Relaxed crystal structures

Sr2CmTaO6 (P21), relaxed in r2SCAN:
{"group": "P2_1", "cell": {"a": 5.729, "b": 6.076, "c": 8.423, "beta": 89.63}, "sites": [["Cm", "2a", 0.2327, 0.058, 0.4913], ["Sr", "2a", 0.2603, 0.9508, 0.0077], ["Sr", "2a", 0.7527, 0.003, 0.7533], ["Ta", "2a", 0.7373, -0.0032, 0.2545], ["O", "2a", 0.4412, 0.1521, 0.2257], ["O", "2a", 0.0206, 0.8245, 0.3217], ["O", "2a", 0.5936, 0.7184, 0.185], ["O", "2a", 0.9077, 0.2701, 0.3372], ["O", "2a", 0.8496, 0.059, 0.0392], ["O", "2a", 0.6122, 0.9285, 0.4806]]}

Sr2CmTaO6 (Pc), relaxed in r2SCAN:
{"group": "Pn", "cell": {"a": 5.751, "b": 6.102, "c": 8.38, "beta": 89.44}, "sites": [["Cm", "2a", 0.484, 0.8003, 0.745], ["Sr", "2a", 0.509, 0.7015, 0.2647], ["Sr", "2a", -0.004, 0.749, 0.0091], ["Ta", "2a", -0.0051, 0.7457, 0.5137], ["O", "2a", 0.7015, 0.9061, 0.4826], ["O", "2a", 0.2812, 0.5772, 0.5731], ["O", "2a", 0.8576, 0.4568, 0.4377], ["O", "2a", 0.1724, 0.0009, 0.5978], ["O", "2a", 0.0944, 0.823, 0.2951], ["O", "2a", 0.8586, 0.6811, 0.7352]]}

Sr2CmTaO6 (P1), relaxed in r2SCAN:
{"group": "P1", "cell": {"a": 5.788, "b": 6.049, "c": 8.359, "alpha": 89.51, "beta": 90.01, "gamma": 90.08}, "sites": [["Cm", "1a", 0.5, 0.5, 0.5], ["Cm", "1a", 0.0178, 0.5635, 0.7604], ["Sr", "1a", 0.0015, 0.007, 0.0026], ["Sr", "1a", 0.487, 0.0481, 0.7519], ["Sr", "1a", 0.5111, 0.9519, 0.2514], ["Sr", "1a", 0.9891, 0.4548, 0.2459], ["Ta", "1a", -0.0069, 0.0034, 0.5011], ["Ta", "1a", 0.5052, 0.4967, -0.0037], ["O", "1a", 0.713, 0.1822, 0.4545], ["O", "1a", 0.265, 0.804, 0.5523], ["O", "1a", 0.8116, 0.7307, 0.4359], ["O", "1a", 0.1644, 0.2854, 0.5692], ["O", "1a", 0.7941, 0.6598, 0.0281], ["O", "1a", 0.2195, 0.331, 0.9318], ["O", "1a", 0.6505, 0.213, 0.0498], ["O", "1a", 0.3198, 0.7595, 0.9269], ["O", "1a", 0.1062, 0.0524, 0.2829], ["O", "1a", 0.8966, 0.9411, 0.7244], ["O", "1a", 0.4109, 0.5402, 0.2228], ["O", "1a", 0.6268, 0.4586, 0.7619]]}
